Monoclinic PbCaFeN2 from first principles

PbCaFeN2 was derived from BaCaFeN2 (C2/m; itself a constructed crystal) by replacing Ba by Pb.

Quantum ESPRESSO relaxed the cell in PBEsol, with GBRV 1.5 ultrasoft PBEsol pseudopotentials, cutoffs of 40 Ry for the orbitals and 320 Ry for the density, and Gaussian smearing of 0.1 eV. That geometry also served for the hybrid HSE06 (VASP). A copy was also relaxed with the machine-learned potential PET-OMat-S.

Computing times, on virtual CPUs of a shared Intel Xeon server
Method | k-points | One run
PBEsol (Quantum ESPRESSO) | 7×7×5 | 4.2 min on 16 CPUs
HSE06 (VASP) | 4×4×3 | not given
PET-OMat-S | n/a | under 1 s on 1 CPU
PBEsol+DMFT (w2dynamics) | 8×8×6 | not given
One run is the wall time to compute the 10-atom cell from scratch, at fixed geometry with those k-points, plus any analysis of its bands, orbitals and charges, which differs between methods. DMFT's k-points and times are for primitive cells, which can have fewer atoms, and one run covers its bands and all the iterations of its loop.

The cell's proportions changed by 44% as it relaxed. The density of states is a broadened average over interpolated bands, and can be 20% or more from the value at the Fermi level itself. Bulk PbCaFeN2 was computed with parallel spins. At its relaxed geometry under PBEsol, one antiparallel start ends within 15 meV per magnetic atom, so the true order is left open.

Monoclinic, C2/m (No. 12), with a = 10.962 Å, b = 5.064 Å, c = 6.437 Å, β = 116.0°
N 4i (0.2214, 0, 0.656), 4i (0.4880, 0, 0.210)
Ca 4i (0.3229, 0, 0.401)
Fe 4i (0.6175, 0, 0.109)
Pb 4i (0.0747, 0, 0.832)

Property | Method and value
Formation energy (eV/atom) | PBEsol gives −0.294, PET-OMat-S gives −0.248
Spin moment per atom (μB) | PBEsol gives 0.35, HSE06 gives 0.60
Volume per atom (Å³) | PBEsol gives 16.06, PET-OMat-S gives 16.72
Bulk modulus (GPa) | PET-OMat-S gives 66
Density of states at E_F (states/eV per atom) | PBEsol gives 0.44

It has no band gap in PBEsol, and the states at the Fermi level are mainly Fe d and N p. Local-orbital PBEsol in the program SIESTA disagrees on the formation energy, giving −0.438 eV/atom. r2SCAN-L in the program VASP has no result, as it failed a test of convergence. Dynamical mean-field theory (PBEsol+DMFT in w2dynamics; U = 7.2 eV and J = 0.82 eV on Fe d; a static U of 6 eV on N p) describes the paramagnet at 600 K. Such results depend on U and J, and some true Mott insulators stay metals. The paramagnet is a bad metal, in which d electrons of Fe scatter too strongly to form quasiparticles, so it has no mass enhancement. It has unscreened d moments of up to 2.3 μB.

At 0 K, PET-OMat-S finds no imaginary vibration in a supercell of 80 atoms.